Relaxed structures: RuB

The amount of Zn in RuB was varied, by putting it in place of one Ru atom in cells of 36, 16 and 8 atoms. In each cell the atoms and the lattice relaxed.

RuB (P-6m2), relaxed in r2SCAN+D3(BJ) (our DFT code):
{"group": "P-6m2", "cell": {"a": 2.847, "c": 2.836}, "sites": [["B", "1b", 0, 0, 0.5], ["Ru", "1e", "2/3", "1/3", 0]]}

Zn substituting for Ru in RuB (P-6m2), 5.56% Zn, relaxed in r2SCAN (our DFT code):
{"group": "R3m", "cell": {"a": 8.594, "c": 17.041}, "sites": [["B", "9b", 0.2196, 0.4392, 0.7524], ["B", "9b", 0.2197, 0.4393, 0.5811], ["B", "9b", 0.2205, 0.1103, 0.5835], ["B", "9b", 0.2216, 0.1108, 0.7496], ["B", "9b", 0.2216, 0.4432, 0.9179], ["B", "9b", 0.2218, 0.4437, 0.082], ["Ru", "3a", 0, 0, 0.1653], ["Ru", "3a", 0, 0, 0.333], ["Ru", "3a", 0, 0, 0.4999], ["Ru", "3a", 0, 0, 0.6672], ["Ru", "3a", 0, 0, 0.8349], ["Ru", "18c", 0.0004, 0.3337, 0.1667], ["Ru", "18c", 0.0016, 0.334, 0.6667], ["Zn", "3a", 0, 0, 0.0001]]}

Zn substituting for Ru in RuB (P-6m2), 5.56% Zn, relaxed in PBEsol (our DFT code):
{"group": "R3m", "cell": {"a": 8.538, "c": 17.022}, "sites": [["B", "9b", 0.2201, 0.4401, 0.5813], ["B", "9b", 0.2201, 0.4402, 0.7522], ["B", "9b", 0.2206, 0.1103, 0.5834], ["B", "9b", 0.2215, 0.1108, 0.7496], ["B", "9b", 0.2217, 0.4433, 0.9179], ["B", "9b", 0.2218, 0.4436, 0.0821], ["Ru", "3a", 0, 0, 0.1658], ["Ru", "3a", 0, 0, 0.3332], ["Ru", "3a", 0, 0, 0.4998], ["Ru", "3a", 0, 0, 0.667], ["Ru", "3a", 0, 0, 0.8345], ["Ru", "18c", 0.0003, 0.3336, 0.1667], ["Ru", "18c", 0.0015, 0.3338, 0.6667], ["Zn", "3a", 0, 0, 0]]}

Zn substituting for Ru in RuB (P-6m2), 5.56% Zn, relaxed in BEEF-vdW (VASP):
{"group": "R3m", "cell": {"a": 8.643, "c": 17.162}, "sites": [["B", "9b", 0.2193, 0.4387, 0.5812], ["B", "9b", 0.2194, 0.4388, 0.7524], ["B", "9b", 0.2207, 0.1103, 0.5835], ["B", "9b", 0.2214, 0.1107, 0.7497], ["B", "9b", 0.2218, 0.4436, 0.9177], ["B", "9b", 0.222, 0.4439, 0.0821], ["Ru", "3a", 0, 0, 0.1653], ["Ru", "3a", 0, 0, 0.3331], ["Ru", "3a", 0, 0, 0.4999], ["Ru", "3a", 0, 0, 0.6671], ["Ru", "3a", 0, 0, 0.835], ["Ru", "18c", 0.0005, 0.3337, 0.1667], ["Ru", "18c", 0.0015, 0.3339, 0.6667], ["Zn", "3a", 0, 0, 0.0001]]}

Zn substituting for Ru in RuB (P-6m2), 5.56% Zn, relaxed in r2SCAN+D3(BJ) (our DFT code):
{"group": "R3m", "cell": {"a": 8.558, "c": 17.002}, "sites": [["B", "9b", 0.22, 0.44, 0.7523], ["B", "9b", 0.22, 0.44, 0.5813], ["B", "9b", 0.2206, 0.1103, 0.5834], ["B", "9b", 0.2216, 0.1108, 0.7496], ["B", "9b", 0.2216, 0.4432, 0.918], ["B", "9b", 0.2218, 0.4436, 0.082], ["Ru", "3a", 0, 0, 0.1655], ["Ru", "3a", 0, 0, 0.3331], ["Ru", "3a", 0, 0, 0.4999], ["Ru", "3a", 0, 0, 0.6671], ["Ru", "3a", 0, 0, 0.8347], ["Ru", "18c", 0.0003, 0.3337, 0.1667], ["Ru", "18c", 0.0016, 0.334, 0.6667], ["Zn", "3a", 0, 0, 0.0001]]}

Zn substituting for Ru in RuB (P-6m2), 5.56% Zn, relaxed in HSE06 (our DFT code):
{"group": "R3m", "cell": {"a": 8.524, "c": 17.009}, "sites": [["B", "9b", 0.2195, 0.4391, 0.5807], ["B", "9b", 0.2198, 0.4396, 0.7529], ["B", "9b", 0.2202, 0.1101, 0.5834], ["B", "9b", 0.2214, 0.4428, 0.9186], ["B", "9b", 0.2217, 0.4433, 0.0814], ["B", "9b", 0.2218, 0.1109, 0.7494], ["Ru", "3a", 0, 0, 0.166], ["Ru", "3a", 0, 0, 0.3333], ["Ru", "3a", 0, 0, 0.4999], ["Ru", "3a", 0, 0, 0.667], ["Ru", "3a", 0, 0, 0.8343], ["Ru", "18c", 0, 0.3329, 0.5], ["Ru", "18c", 0.0025, 0.3346, 0.6667], ["Zn", "3a", 0, 0, 0.0001]]}

Zn substituting for Ru in RuB (P-6m2), 12.5% Zn, relaxed in r2SCAN (our DFT code):
{"group": "P-6m2", "cell": {"a": 5.775, "c": 5.638}, "sites": [["B", "2h", "1/3", "2/3", 0.2427], ["B", "6n", 0.3482, 0.1741, 0.2587], ["Ru", "1b", 0, 0, 0.5], ["Ru", "3j", 0.0003, 0.5001, 0], ["Ru", "3k", 0.0035, 0.5018, 0.5], ["Zn", "1a", 0, 0, 0]]}

Zn substituting for Ru in RuB (P-6m2), 12.5% Zn, relaxed in PBEsol (our DFT code):
{"group": "P-6m2", "cell": {"a": 5.733, "c": 5.634}, "sites": [["B", "2h", "1/3", "2/3", 0.2436], ["B", "6n", 0.3466, 0.1733, 0.2574], ["Ru", "1b", 0, 0, 0.5], ["Ru", "3j", 0.0004, 0.5002, 0], ["Ru", "3k", 0.0034, 0.5017, 0.5], ["Zn", "1a", 0, 0, 0]]}

Zn substituting for Ru in RuB (P-6m2), 12.5% Zn, relaxed in BEEF-vdW (VASP):
{"group": "P-6m2", "cell": {"a": 5.808, "c": 5.679}, "sites": [["B", "2h", "1/3", "2/3", 0.2436], ["B", "6n", 0.3487, 0.1743, 0.2586], ["Ru", "1b", 0, 0, 0.5], ["Ru", "3j", 0.0003, 0.5001, 0], ["Ru", "3k", 0.0035, 0.5018, 0.5], ["Zn", "1a", 0, 0, 0]]}

Zn substituting for Ru in RuB (P-6m2), 12.5% Zn, relaxed in r2SCAN+D3(BJ) (our DFT code):
{"group": "P-6m2", "cell": {"a": 5.75, "c": 5.625}, "sites": [["B", "2h", "1/3", "2/3", 0.243], ["B", "6n", 0.3475, 0.1737, 0.2583], ["Ru", "1b", 0, 0, 0.5], ["Ru", "3j", 0.0004, 0.5002, 0], ["Ru", "3k", 0.0035, 0.5017, 0.5], ["Zn", "1a", 0, 0, 0]]}

Zn substituting for Ru in RuB (P-6m2), 12.5% Zn, relaxed in HSE06 (our DFT code):
{"group": "P-6m2", "cell": {"a": 5.735, "c": 5.629}, "sites": [["B", "2h", "1/3", "2/3", 0.2408], ["B", "6n", 0.3506, 0.1753, 0.2609], ["Ru", "1b", 0, 0, 0.5], ["Ru", "3j", 0, 0.5, 0], ["Ru", "3k", 0.0042, 0.5021, 0.5], ["Zn", "1a", 0, 0, 0]]}

Zn substituting for Ru in RuB (P-6m2), 25% Zn, relaxed in r2SCAN (our DFT code):
8
Lattice="-2.9033 0 -2.8049 2.9033 0 -2.8049 0 -5.0554 2.8049" pbc="T T T"
Zn 0 -4.971 -2.805
Ru -1.437 -2.545 -2.805
Ru 1.437 -2.545 -2.805
Ru 0 -0.019 -2.805
B -1.452 -0.917 -1.402
B 1.452 -0.917 -1.402
B 0 -3.312 -1.29
B 0 -3.312 1.29

Zn substituting for Ru in RuB (P-6m2), 25% Zn, relaxed in PBEsol (our DFT code):
8
Lattice="-2.8781 0 -2.807 2.8781 0 -2.807 0 -5.01 2.807" pbc="T T T"
Zn 0 -4.942 -2.807
Ru -1.425 -2.52 -2.807
Ru 1.425 -2.52 -2.807
Ru 0 -0.015 -2.807
B -1.439 -0.9 -1.404
B 1.439 -0.9 -1.404
B 0 -3.287 -1.307
B 0 -3.287 1.307

Zn substituting for Ru in RuB (P-6m2), 25% Zn, relaxed in BEEF-vdW (VASP):
8
Lattice="-2.9199 0 -2.8278 2.9199 0 -2.8278 0 -5.0838 2.8278" pbc="T T T"
Zn 0 -5.007 -2.828
Ru -1.445 -2.558 -2.828
Ru 1.445 -2.558 -2.828
Ru 0 -0.018 -2.828
B -1.46 -0.922 -1.414
B 1.46 -0.922 -1.414
B 0 -3.328 -1.307
B 0 -3.328 1.307

Zn substituting for Ru in RuB (P-6m2), 25% Zn, relaxed in r2SCAN+D3(BJ) (our DFT code):
8
Lattice="-2.8874 0 -2.8029 2.8874 0 -2.8029 0 -5.0255 2.8029" pbc="T T T"
Zn 0 -4.948 -2.803
Ru -1.43 -2.529 -2.803
Ru 1.43 -2.529 -2.803
Ru 0 -0.017 -2.803
B -1.444 -0.907 -1.401
B 1.444 -0.907 -1.401
B 0 -3.295 -1.294
B 0 -3.295 1.294

Zn substituting for Ru in RuB (P-6m2), 25% Zn, relaxed in HSE06 (our DFT code):
8
Lattice="-2.8609 0 -2.8321 2.8609 0 -2.8321 0 -5.0028 2.8321" pbc="T T T"
Zn 0 -4.906 -2.832
Ru -1.414 -2.517 -2.832
Ru 1.414 -2.517 -2.832
Ru 0 -0.023 -2.832
B -1.43 -0.911 -1.416
B 1.43 -0.911 -1.416
B 0 -3.28 -1.284
B 0 -3.28 1.284
